Relaxed structures from a DFT study of interstitial H in amorphous In-Zn oxide (In:Zn = 5:1)

They can include metastable forms and reference structures, such as a clean host or a free molecule. Learned potentials proposed many of the starting structures, and made any amorphous part.

A periodic cell (HIn60O102Zn12, charge +1), relaxed in r2SCAN:
175
Lattice="13.2354 0 0 0 13.2354 0 0 0 13.2354" pbc="T T T"
In 6.979 0.543 0.099
O 10.951 2.966 0.111
O 3.402 4.276 0.154
Zn 13.229 6.322 0.331
In 6.785 6.243 0.425
O 0.728 11.669 0.454
O 8.339 2.004 0.618
In 12.9 3.038 0.794
O 4.796 6.888 0.849
O 9.008 8.491 0.814
O 11.227 10.454 0.889
O 6.62 4.163 1.116
In 4.019 8.872 1.1
O 11.187 6.21 1.154
O 5.528 12.847 1.162
O 0.155 1.003 1.266
O 1.594 6.314 1.302
In 11.116 8.418 1.274
Zn 4.843 3.559 1.446
O 3.526 2.046 1.535
In 12.093 12.322 1.456
O 3.9 10.911 1.626
H 8.274 11.677 1.609
O 1.671 9.364 1.71
O 6.297 9.387 1.751
Zn 2.426 4.706 1.887
In 1.885 11.389 2.203
O 10.57 0.038 2.447
In 7.822 3.025 2.446
O 0.979 3.569 2.393
O 7.002 6.669 2.549
O 7.884 11.948 2.455
In 8.078 8.501 2.633
In 1.626 1.599 2.808
O 11.517 3.585 2.784
In 5.863 11.169 2.806
In 4.458 0.76 2.903
O 4.11 4.699 2.9
In 1.338 7.604 2.857
In 10.536 5.525 2.999
O 12.398 8.098 3.025
In 4.978 6.532 3.087
O 2.591 13.024 3.126
O 3.515 7.99 3.171
O 13.224 11.749 3.259
O 5.949 2.33 3.391
O 8.767 4.558 3.455
In 10.847 1.762 3.56
O 9.533 7.328 3.749
O 8.742 1.713 3.814
In 9.465 12.216 3.913
O 13.064 1.667 4.047
O 10.517 10.441 4.023
In 12.569 9.947 4.167
In 13.033 3.861 4.309
O 0.987 5.821 4.336
O 7.782 9.649 4.303
O 5.526 12.784 4.271
O 3.178 2.064 4.354
Zn 4.447 3.506 4.43
O 5.009 10.107 4.51
In 7.922 6.064 4.616
O 1.157 8.753 4.679
In 7.035 1.022 4.812
O 11.469 5.387 4.902
O 5.919 6.68 5.04
In 3.173 9.164 4.962
In 12.924 13.071 5.057
O 10.857 0.236 5.179
In 12.7 7.058 5.213
In 9.611 9.074 5.341
O 8.126 12.609 5.488
In 6.34 8.73 5.58
O 3.848 4.758 5.758
O 11.655 8.687 5.855
O 13.084 11.124 5.927
Zn 5.085 11.501 5.964
Zn 2.327 1.948 6.056
O 8.246 7.716 6.148
O 11.267 2.965 6.191
O 0.917 3.461 6.17
In 1.892 5.336 6.224
O 1.276 0.369 6.312
O 6.412 2.342 6.324
Zn 10.192 4.555 6.294
O 8.195 4.933 6.408
O 4.103 8.089 6.51
O 3.197 10.687 6.516
In 10.253 1.232 6.941
In 4.837 6.127 6.959
O 6.549 10.15 7.024
O 0.275 6.461 7.062
In 1.58 11.788 7.144
O 9.824 10.326 7.261
In 11.977 10.065 7.437
In 7.986 11.676 7.373
O 5.596 12.544 7.572
In 5.269 1.305 7.667
O 3.349 1.997 7.78
In 12.829 2.838 7.755
O 12.101 0.882 7.927
In 7.242 3.637 7.852
O 10.318 5.736 7.913
In 8.376 6.653 7.896
Zn 3.674 9.312 7.954
O 9.034 0.065 8.137
O 2.871 5.719 8.066
O 9.217 2.849 8.205
O 6.205 7.179 8.222
O 5.308 4.51 8.488
In 12.133 6.4 8.603
O 0.03 11.299 8.553
Zn 6.674 9.181 8.806
O 11.544 8.543 8.899
O 2.792 12.284 8.969
In 3.323 3.835 9.076
O 6.59 1.899 9.224
O 1.237 2.833 9.175
O 12.145 4.202 9.305
Zn 4.782 11.82 9.253
O 7.906 5.157 9.373
O 8.4 8.094 9.442
O 2.317 9.015 9.373
In 9.678 9.77 9.399
O 4.929 9.888 9.36
O 7.794 10.842 9.402
In 2.194 0.984 9.57
In 9.954 4.31 9.636
In 2.154 6.912 9.627
In 8.682 1.382 9.728
In 11.875 13.002 9.693
In 5.989 5.994 9.993
In 1.392 10.983 10.137
O 0.166 6.756 10.229
O 10.668 11.414 10.239
O 10.708 1.312 10.436
O 3.692 2.199 10.473
O 4.185 7.046 10.528
O 0.606 13.131 10.553
Zn 5.471 1.302 10.724
O 2.382 5.011 10.728
In 0.49 4.02 10.863
O 10.569 6.011 10.909
Zn 7.417 11.902 10.937
In 12.159 8.313 10.981
O 5.475 12.563 10.981
O 8.93 3.127 11.145
In 3.947 9.121 11.059
O 13.182 10.072 11.291
In 8.919 7.236 11.387
O 10.181 8.969 11.458
O 8.146 0.413 11.563
O 2.69 10.739 11.769
O 5.825 5.124 11.856
O 7.014 7.711 12.053
O 1.053 2.448 12.283
In 10.397 11.041 12.303
O 2.932 0.271 12.44
In 10.038 1.37 12.445
In 7.289 3.6 12.351
In 3.65 6.062 12.406
O 5.731 2.083 12.482
In 0.824 0.264 12.612
In 3.285 2.329 12.619
O 12.796 4.738 12.608
O 2.789 8.122 12.61
O 5.183 9.971 12.554
O 8.245 11.218 12.627
In 10.599 4.918 12.774
O 8.571 5.477 12.78
In 4.225 11.907 12.815
O 11.324 12.943 12.762
O 12.696 8.08 13.046
In 1.081 9.585 12.957
In 7.197 9.519 13.066

A periodic cell (HIn60O102Zn12, charge +1), relaxed in HSE06:
175
Lattice="13.2354 0 0 0 13.2354 0 0 0 13.2354" pbc="T T T"
In 6.931 0.605 0.062
O 10.95 2.969 0.099
O 3.397 4.3 0.128
Zn 13.222 6.314 0.338
In 6.809 6.258 0.442
O 0.73 11.672 0.44
O 8.316 2.01 0.619
In 12.9 3.016 0.757
O 4.818 6.903 0.846
O 9.046 8.531 0.871
O 11.264 10.444 0.865
O 6.621 4.177 1.103
In 4.037 8.881 1.094
O 5.545 12.856 1.139
O 0.155 0.997 1.235
O 11.181 6.2 1.175
O 1.566 6.328 1.338
In 11.141 8.42 1.275
Zn 4.836 3.597 1.434
In 12.09 12.316 1.437
O 3.533 2.079 1.522
O 3.909 10.913 1.621
H 8.255 11.73 1.645
O 1.683 9.377 1.697
O 6.313 9.409 1.772
Zn 2.41 4.712 1.869
In 1.887 11.395 2.179
In 7.803 3.032 2.443
O 0.956 3.56 2.36
O 7.001 6.695 2.547
O 7.886 11.915 2.516
O 10.603 13.232 2.506
In 8.09 8.506 2.656
In 1.613 1.605 2.79
O 11.488 3.564 2.815
In 5.849 11.186 2.804
In 4.453 0.787 2.886
O 4.105 4.736 2.884
In 1.346 7.633 2.862
In 10.514 5.503 3.005
O 12.409 8.117 3.029
In 4.987 6.554 3.083
O 2.594 13.046 3.054
O 3.531 8.006 3.164
O 0 11.732 3.244
O 5.945 2.332 3.38
O 8.728 4.576 3.434
In 10.83 1.744 3.57
O 8.732 1.725 3.796
O 9.527 7.303 3.777
In 9.478 12.186 3.948
O 13.065 1.662 4.034
O 10.532 10.429 4.067
In 12.58 9.943 4.176
O 5.516 12.805 4.243
O 3.153 2.068 4.337
In 13.028 3.854 4.292
O 0.969 5.811 4.346
O 7.816 9.617 4.335
Zn 4.394 3.529 4.404
O 5.027 10.113 4.521
In 7.922 6.067 4.631
O 1.187 8.766 4.667
In 7.042 1.015 4.79
O 11.462 5.371 4.894
O 5.93 6.699 5.035
In 3.197 9.161 4.964
In 12.917 13.056 5.019
O 10.864 0.254 5.207
In 12.688 7.035 5.204
In 9.632 9.04 5.357
O 8.124 12.606 5.49
In 6.362 8.739 5.592
O 3.824 4.796 5.74
O 11.675 8.668 5.862
O 13.061 11.126 5.92
Zn 2.294 1.934 6.043
Zn 5.085 11.504 5.969
O 0.895 3.456 6.166
In 1.867 5.324 6.228
O 8.255 7.71 6.176
O 1.266 0.334 6.27
O 6.438 2.317 6.32
O 11.264 2.96 6.253
Zn 10.201 4.559 6.317
O 8.2 4.931 6.409
O 4.116 8.095 6.508
O 3.183 10.677 6.515
In 4.823 6.135 6.944
In 10.283 1.222 6.984
O 6.57 10.161 7.026
O 0.244 6.433 7.053
In 1.567 11.775 7.126
O 9.846 10.313 7.275
In 11.986 10.052 7.438
In 8.026 11.664 7.368
In 5.262 1.315 7.642
O 5.552 12.559 7.566
O 3.347 2.002 7.762
In 12.82 2.849 7.772
In 7.247 3.626 7.835
O 10.312 5.735 7.942
In 8.369 6.644 7.909
O 12.111 0.892 7.997
Zn 3.675 9.31 7.957
O 9.026 0.075 8.139
O 2.856 5.716 8.059
O 9.208 2.847 8.228
O 6.196 7.16 8.216
O 5.29 4.495 8.461
O 0.072 11.245 8.536
In 12.13 6.398 8.608
Zn 6.685 9.193 8.806
O 11.545 8.54 8.902
O 2.767 12.297 8.961
In 3.307 3.825 9.058
O 6.572 1.896 9.201
O 1.23 2.825 9.168
Zn 4.764 11.823 9.244
O 12.147 4.201 9.323
O 7.885 5.141 9.354
O 8.401 8.089 9.448
O 2.34 8.99 9.388
In 9.691 9.761 9.408
O 4.934 9.889 9.366
O 7.826 10.845 9.393
In 2.174 0.984 9.552
In 9.941 4.305 9.644
In 2.159 6.899 9.632
In 8.658 1.385 9.732
In 11.862 13.015 9.749
In 5.965 5.956 9.953
In 1.41 10.975 10.128
O 0.166 6.775 10.212
O 10.717 11.382 10.257
O 10.665 1.293 10.463
O 3.663 2.189 10.46
O 4.19 7.04 10.53
O 0.604 13.127 10.572
Zn 5.454 1.309 10.704
O 2.376 5.002 10.701
In 0.497 4.018 10.861
O 10.54 5.976 10.922
Zn 7.4 11.894 10.933
In 12.175 8.33 10.976
O 5.464 12.566 10.976
O 8.901 3.128 11.141
In 3.955 9.12 11.059
O 0.002 10.044 11.284
In 8.925 7.235 11.383
O 10.196 8.949 11.453
O 8.108 0.421 11.56
O 5.843 5.158 11.84
O 2.709 10.743 11.757
O 7.067 7.729 12.114
O 1.067 2.444 12.272
In 7.288 3.637 12.344
In 10.374 11.029 12.316
O 5.718 2.135 12.445
In 3.702 6.076 12.401
O 2.972 0.281 12.477
In 9.999 1.379 12.457
In 0.89 0.257 12.618
In 3.291 2.346 12.609
O 12.8 4.727 12.604
O 2.817 8.126 12.618
O 5.192 9.962 12.558
O 8.249 11.187 12.593
In 10.602 4.924 12.789
O 8.579 5.479 12.795
In 4.243 11.897 12.809
O 11.225 12.936 12.801
O 12.701 8.073 13.039
In 1.099 9.573 12.954
In 7.207 9.528 13.104

A periodic cell (HIn60O102Zn12, charge +1), relaxed in r2SCAN:
175
Lattice="13.2354 0 0 0 13.2354 0 0 0 13.2354" pbc="T T T"
O 10.905 3.019 0.14
O 3.352 4.32 0.107
Zn 13.227 6.317 0.321
In 6.803 6.28 0.369
O 0.69 11.694 0.448
In 7.559 13.142 0.584
O 8.294 1.871 0.723
In 12.878 3.045 0.759
O 4.823 6.929 0.828
O 9.028 8.537 0.833
O 11.262 10.465 0.906
O 6.61 4.215 1.052
In 4.039 8.91 1.093
O 5.56 12.868 1.134
O 11.184 6.208 1.173
O 0.127 1.021 1.258
Zn 4.825 3.566 1.307
O 1.583 6.327 1.299
In 11.131 8.425 1.296
O 3.489 2.088 1.512
In 12.056 12.375 1.479
O 3.904 10.928 1.637
O 1.64 9.388 1.715
Zn 2.435 4.716 1.85
O 6.329 9.424 1.787
In 1.884 11.414 2.175
O 0.97 3.591 2.348
In 7.734 3.1 2.378
O 10.543 0.097 2.54
O 7.034 6.665 2.523
O 7.813 12.244 2.524
In 8.097 8.507 2.649
In 4.482 0.759 2.784
In 1.644 1.622 2.768
O 11.527 3.564 2.812
O 4.149 4.702 2.825
In 1.353 7.615 2.849
In 5.913 11.222 2.831
H 8.834 0.974 2.952
In 10.529 5.487 3.005
In 4.997 6.543 3.043
O 12.41 8.085 3.043
O 3.53 8.001 3.147
O 2.605 13.049 3.08
O 13.22 11.766 3.26
O 5.973 2.316 3.401
O 8.761 4.487 3.497
O 8.73 1.646 3.661
In 10.976 1.776 3.744
O 9.531 7.292 3.757
In 9.432 12.075 3.904
O 10.55 10.368 3.99
O 13.138 1.666 4.083
In 13.104 3.908 4.247
In 12.612 9.939 4.163
O 3.145 2.093 4.322
O 1.011 5.831 4.332
O 7.846 9.713 4.306
O 5.414 12.807 4.315
Zn 4.404 3.523 4.363
O 5.043 10.114 4.514
In 7.911 6.051 4.606
O 1.182 8.748 4.676
In 6.942 0.959 4.815
O 11.487 5.369 4.904
In 3.201 9.162 4.943
O 5.924 6.711 5.006
In 12.963 13.043 5.066
O 10.88 0.147 5.208
In 12.706 7.052 5.207
In 9.642 9.046 5.363
O 8.189 12.693 5.534
In 6.367 8.757 5.568
O 3.841 4.785 5.705
O 11.675 8.681 5.872
O 13.115 11.096 5.931
Zn 2.322 1.936 6.024
O 11.133 2.855 6.048
Zn 5.028 11.53 5.962
O 8.242 7.713 6.131
O 0.875 3.473 6.156
In 1.891 5.335 6.233
Zn 10.18 4.521 6.267
O 1.269 0.369 6.361
O 6.466 2.276 6.366
O 8.178 4.921 6.398
O 4.107 8.09 6.501
O 3.202 10.685 6.503
In 4.844 6.127 6.923
In 10.204 1.146 6.954
O 6.566 10.141 7.041
O 0.276 6.463 7.065
In 1.584 11.769 7.159
O 9.828 10.335 7.259
In 11.983 10.065 7.448
In 7.953 11.683 7.395
O 5.604 12.546 7.569
In 5.273 1.313 7.744
O 3.351 2.007 7.73
In 12.801 2.822 7.716
O 12.065 0.894 7.936
In 7.253 3.619 7.861
O 10.314 5.712 7.875
In 8.376 6.641 7.879
Zn 3.67 9.296 7.95
O 2.891 5.721 8.05
O 9.034 0.018 8.213
O 9.219 2.821 8.227
O 6.209 7.167 8.199
O 5.312 4.496 8.454
In 12.115 6.397 8.596
O 0.015 11.313 8.563
Zn 6.68 9.175 8.82
O 11.529 8.544 8.905
O 2.779 12.271 8.959
O 1.215 2.826 9.136
In 3.322 3.819 9.058
Zn 4.767 11.808 9.236
O 6.587 1.904 9.29
O 12.127 4.188 9.263
O 4.926 9.874 9.35
O 7.91 5.154 9.364
O 8.408 8.102 9.407
O 2.303 9.027 9.364
In 9.676 9.797 9.404
O 7.787 10.845 9.444
In 2.178 0.98 9.525
In 9.944 4.296 9.637
In 2.149 6.916 9.604
In 11.863 13.029 9.718
In 8.664 1.368 9.772
In 5.968 5.985 9.954
In 1.384 10.991 10.149
O 0.16 6.757 10.213
O 10.668 11.433 10.269
O 3.692 2.154 10.402
O 10.703 1.346 10.462
O 4.173 7.07 10.505
O 0.6 13.138 10.562
O 2.376 5.005 10.686
In 0.486 4.018 10.832
Zn 5.542 1.259 10.884
O 10.577 6.024 10.865
Zn 7.391 11.975 10.929
O 5.444 12.534 10.943
In 12.149 8.31 10.981
In 3.947 9.149 11.065
O 8.893 3.136 11.185
In 8.91 7.243 11.344
O 13.17 10.072 11.294
O 10.161 8.991 11.459
O 8.07 0.458 11.629
O 5.825 5.183 11.836
O 2.691 10.761 11.779
O 7.033 7.783 12.041
O 1.043 2.458 12.264
In 7.181 3.514 12.318
In 10.414 11.042 12.328
In 3.662 6.098 12.385
O 2.948 0.287 12.465
In 9.978 1.442 12.454
O 5.535 2.244 12.516
In 3.307 2.358 12.549
In 0.868 0.281 12.62
O 12.779 4.747 12.573
O 2.795 8.146 12.616
O 5.199 9.989 12.568
O 8.576 5.526 12.735
O 8.219 11.305 12.691
In 10.585 4.961 12.76
In 4.278 11.954 12.817
O 11.184 12.971 12.837
O 12.684 8.077 13.044
In 1.072 9.601 12.96
In 7.216 9.549 13.104

A periodic cell (HIn60O102Zn12, charge +1), relaxed in HSE06:
175
Lattice="13.2354 0 0 0 13.2354 0 0 0 13.2354" pbc="T T T"
O 10.92 3.017 0.139
O 3.343 4.343 0.084
Zn 13.222 6.311 0.332
In 6.819 6.285 0.384
O 0.704 11.692 0.436
In 7.558 13.118 0.579
In 12.903 3.026 0.707
O 8.317 1.813 0.762
O 4.838 6.939 0.826
O 9.057 8.571 0.881
O 11.286 10.448 0.87
O 6.626 4.205 1.029
In 4.047 8.91 1.089
O 5.56 12.868 1.112
O 0.123 1.013 1.227
O 11.173 6.193 1.202
Zn 4.822 3.609 1.291
O 1.559 6.337 1.336
In 11.148 8.422 1.294
In 12.067 12.341 1.445
O 3.493 2.126 1.502
O 3.909 10.917 1.637
O 1.649 9.394 1.702
Zn 2.411 4.713 1.838
O 6.339 9.431 1.805
In 1.888 11.412 2.162
O 0.933 3.581 2.332
In 7.717 3.078 2.369
O 7.024 6.672 2.517
O 7.801 12.206 2.501
O 10.555 13.233 2.549
In 4.483 0.78 2.749
In 8.099 8.49 2.664
In 1.634 1.631 2.758
O 4.145 4.731 2.809
In 5.888 11.228 2.818
H 8.755 0.936 2.933
O 11.477 3.539 2.866
In 1.354 7.64 2.857
In 10.491 5.459 3.015
In 5 6.56 3.046
O 12.414 8.113 3.045
O 2.612 13.073 2.993
O 3.54 8.011 3.145
O 13.23 11.754 3.247
O 5.974 2.301 3.39
O 8.708 4.49 3.475
O 8.715 1.611 3.638
In 10.971 1.702 3.63
O 9.511 7.263 3.78
In 9.393 12.035 3.894
O 10.557 10.378 4.042
O 13.12 1.653 4.054
In 12.615 9.944 4.173
O 3.123 2.094 4.309
Zn 4.344 3.546 4.341
In 13.066 3.882 4.268
O 0.978 5.819 4.343
O 7.878 9.682 4.316
O 5.403 12.82 4.276
O 5.06 10.117 4.524
In 7.907 6.043 4.627
O 1.207 8.771 4.662
In 6.933 0.95 4.815
O 11.464 5.37 4.896
In 3.223 9.158 4.947
O 5.939 6.737 5.003
In 12.935 13.04 5.045
O 10.872 0.24 5.217
In 12.69 7.033 5.2
In 9.659 9.02 5.372
O 8.147 12.641 5.493
In 6.396 8.774 5.574
O 3.824 4.835 5.681
O 11.689 8.666 5.876
O 13.075 11.11 5.925
Zn 2.302 1.925 6.02
Zn 5.023 11.545 5.951
O 11.224 2.931 6.237
O 0.883 3.466 6.154
In 1.871 5.328 6.229
O 8.254 7.713 6.157
O 1.27 0.331 6.297
Zn 10.208 4.56 6.32
O 6.487 2.261 6.37
O 8.194 4.925 6.411
O 4.106 8.094 6.502
O 3.19 10.681 6.498
In 4.829 6.141 6.913
In 10.275 1.194 7.004
O 6.598 10.155 7.042
O 0.244 6.436 7.054
In 1.573 11.762 7.138
O 9.849 10.326 7.273
In 11.991 10.052 7.448
In 8.004 11.68 7.378
O 5.565 12.566 7.554
In 5.272 1.325 7.733
O 3.356 2.014 7.72
In 12.81 2.849 7.754
In 7.259 3.618 7.857
O 10.307 5.739 7.932
In 8.366 6.646 7.899
O 12.103 0.893 8.008
O 2.875 5.715 8.042
Zn 3.674 9.301 7.951
O 9.021 0.065 8.168
O 6.2 7.155 8.192
O 9.209 2.839 8.27
O 5.298 4.49 8.436
O 0.069 11.245 8.543
In 12.122 6.402 8.61
Zn 6.693 9.2 8.818
O 11.53 8.548 8.914
O 2.757 12.287 8.949
In 3.312 3.811 9.046
O 1.217 2.818 9.143
Zn 4.751 11.815 9.219
O 6.577 1.905 9.277
O 12.137 4.204 9.307
O 7.888 5.151 9.36
O 8.402 8.106 9.424
O 2.332 9.005 9.378
In 9.689 9.791 9.41
O 4.933 9.88 9.355
O 7.825 10.865 9.428
In 2.168 0.98 9.527
In 2.158 6.907 9.606
In 9.934 4.309 9.659
In 8.65 1.368 9.773
In 11.857 13.045 9.776
In 5.945 5.967 9.922
In 1.405 10.979 10.138
O 0.167 6.79 10.202
O 10.708 11.412 10.281
O 3.672 2.151 10.396
O 10.667 1.332 10.489
O 4.176 7.067 10.512
O 0.602 13.13 10.581
O 2.372 5.002 10.661
In 0.497 4.024 10.835
Zn 5.542 1.256 10.878
O 10.555 6.003 10.897
Zn 7.373 11.972 10.919
O 5.433 12.532 10.933
In 12.161 8.331 10.98
In 3.957 9.149 11.064
O 8.875 3.141 11.2
O 13.224 10.047 11.29
In 8.916 7.248 11.354
O 10.17 8.986 11.456
O 8.05 0.457 11.617
O 5.838 5.221 11.822
O 2.711 10.762 11.766
O 7.076 7.799 12.097
O 1.061 2.454 12.252
In 7.162 3.559 12.283
In 10.383 11.039 12.333
In 3.701 6.114 12.386
O 2.983 0.297 12.488
In 9.948 1.452 12.469
O 5.534 2.288 12.477
In 3.324 2.371 12.542
In 0.924 0.272 12.626
O 12.786 4.741 12.574
O 2.819 8.15 12.623
O 5.205 9.984 12.572
O 8.203 11.295 12.681
In 10.585 4.961 12.785
O 8.584 5.537 12.751
In 4.289 11.944 12.806
O 11.106 12.961 12.864
O 12.683 8.069 13.039
In 1.092 9.586 12.957
In 7.217 9.555 13.14

A periodic cell (HIn60O102Zn12, charge -1), relaxed in r2SCAN:
175
Lattice="13.2354 0 0 0 13.2354 0 0 0 13.2354" pbc="T T T"
O 11.022 2.981 0.039
O 3.34 4.309 0.128
Zn 13.233 6.324 0.342
In 6.809 6.209 0.402
O 0.761 11.693 0.453
O 8.447 1.931 0.583
In 7.556 13.228 0.657
In 12.934 3.033 0.769
O 4.818 6.869 0.834
O 9.047 8.536 0.83
O 11.315 10.45 0.879
O 5.549 12.684 0.973
O 6.647 4.143 1.124
In 4.08 8.857 1.08
O 11.199 6.199 1.168
O 0.187 1.004 1.265
O 1.586 6.344 1.318
In 11.134 8.418 1.3
Zn 4.829 3.632 1.369
O 3.547 2.106 1.512
In 12.12 12.349 1.463
O 3.898 10.834 1.66
O 6.293 9.336 1.752
O 1.561 9.401 1.754
Zn 2.401 4.72 1.883
H 6.643 1.208 2.045
In 1.936 11.422 2.207
O 7.838 11.952 2.348
O 10.542 0.039 2.407
O 0.959 3.575 2.37
In 7.705 2.885 2.473
O 7.007 6.656 2.539
In 4.69 0.787 2.637
In 8.085 8.486 2.63
In 1.685 1.607 2.815
O 11.493 3.549 2.771
In 5.894 11.163 2.78
O 4.085 4.728 2.857
In 1.339 7.624 2.873
In 10.477 5.447 2.968
O 2.767 13.086 2.985
In 4.982 6.531 3.082
O 12.384 8.1 3.059
O 3.518 7.994 3.157
O 0.033 11.787 3.271
O 8.703 4.488 3.417
In 10.806 1.74 3.568
O 5.845 2.489 3.7
O 9.525 7.285 3.733
In 9.345 12.181 3.803
O 8.718 1.674 3.884
O 13.042 1.655 4.024
O 10.52 10.459 4.009
In 12.582 9.97 4.155
O 5.478 12.814 4.238
In 13.031 3.832 4.282
O 0.943 5.824 4.323
O 7.798 9.658 4.288
O 2.963 2.237 4.376
Zn 4.368 3.54 4.435
O 5.033 10.115 4.514
In 7.907 6.02 4.59
O 1.168 8.778 4.684
In 6.976 1.012 4.869
O 11.428 5.346 4.879
In 3.188 9.177 4.938
O 5.925 6.696 5.035
In 12.881 13.084 5.071
O 10.816 0.195 5.154
In 12.627 7.036 5.17
In 9.611 9.093 5.333
O 8.095 12.574 5.485
In 6.355 8.743 5.576
O 3.796 4.852 5.713
O 11.642 8.689 5.847
O 13.063 11.124 5.931
Zn 5.029 11.59 5.874
Zn 2.275 1.964 6.088
O 8.259 7.709 6.127
O 11.22 2.926 6.191
O 0.84 3.492 6.204
In 1.841 5.353 6.219
O 1.25 0.361 6.306
Zn 10.172 4.53 6.29
O 8.183 4.924 6.406
O 6.492 2.248 6.479
O 4.093 8.097 6.499
O 3.188 10.705 6.491
In 10.201 1.193 6.91
In 4.822 6.137 6.953
O 0.234 6.497 7.036
O 6.578 10.104 7.058
In 1.56 11.786 7.139
O 9.82 10.321 7.271
In 11.966 10.052 7.434
In 7.959 11.665 7.37
O 5.573 12.534 7.526
In 5.266 1.297 7.8
O 3.339 1.99 7.765
In 12.781 2.81 7.765
O 12.066 0.845 7.897
In 7.256 3.622 7.883
O 10.311 5.727 7.901
In 8.369 6.652 7.879
Zn 3.664 9.318 7.932
O 9.01 0.048 8.146
O 2.848 5.711 8.057
O 9.228 2.836 8.23
O 6.199 7.155 8.228
O 5.297 4.5 8.472
In 12.12 6.401 8.6
O 0.019 11.28 8.556
Zn 6.681 9.164 8.825
O 11.529 8.543 8.907
O 2.77 12.264 8.951
In 3.31 3.814 9.061
O 1.209 2.788 9.175
Zn 4.766 11.785 9.185
O 6.598 1.903 9.319
O 12.137 4.201 9.304
O 4.92 9.856 9.341
O 7.912 5.157 9.361
O 8.401 8.086 9.439
O 2.311 9.009 9.359
In 9.666 9.781 9.409
O 7.788 10.845 9.428
In 2.218 0.963 9.62
In 9.949 4.309 9.645
In 2.153 6.905 9.62
In 11.878 12.994 9.683
In 8.682 1.362 9.751
In 5.988 5.949 9.992
In 1.388 10.97 10.136
O 0.165 6.771 10.211
O 10.677 11.411 10.252
O 10.726 1.315 10.419
O 3.732 2.184 10.416
O 4.185 7.037 10.521
O 0.6 13.112 10.556
O 2.376 5.001 10.698
Zn 5.602 1.238 10.905
In 0.496 4.001 10.853
O 10.589 6.038 10.887
Zn 7.403 11.971 10.928
O 5.443 12.516 10.877
In 12.148 8.306 10.988
In 3.952 9.114 11.054
O 8.937 3.142 11.157
O 13.19 10.058 11.3
In 8.919 7.236 11.393
O 10.17 8.986 11.464
O 8.08 0.451 11.588
O 2.7 10.732 11.757
O 5.86 5.127 11.871
O 7.046 7.752 12.094
O 1.074 2.447 12.267
In 10.425 11.044 12.324
O 2.948 0.285 12.353
In 10.046 1.395 12.418
In 7.271 3.43 12.414
In 3.665 6.071 12.398
O 5.581 2.191 12.537
O 5.209 9.948 12.531
In 0.864 0.277 12.612
In 3.365 2.345 12.571
O 12.825 4.764 12.583
O 2.796 8.131 12.624
O 8.255 11.291 12.639
In 4.269 11.915 12.723
In 10.621 4.931 12.759
O 8.61 5.498 12.774
O 11.321 12.949 12.766
O 12.687 8.073 13.045
In 1.074 9.599 12.987
In 7.231 9.566 13.104
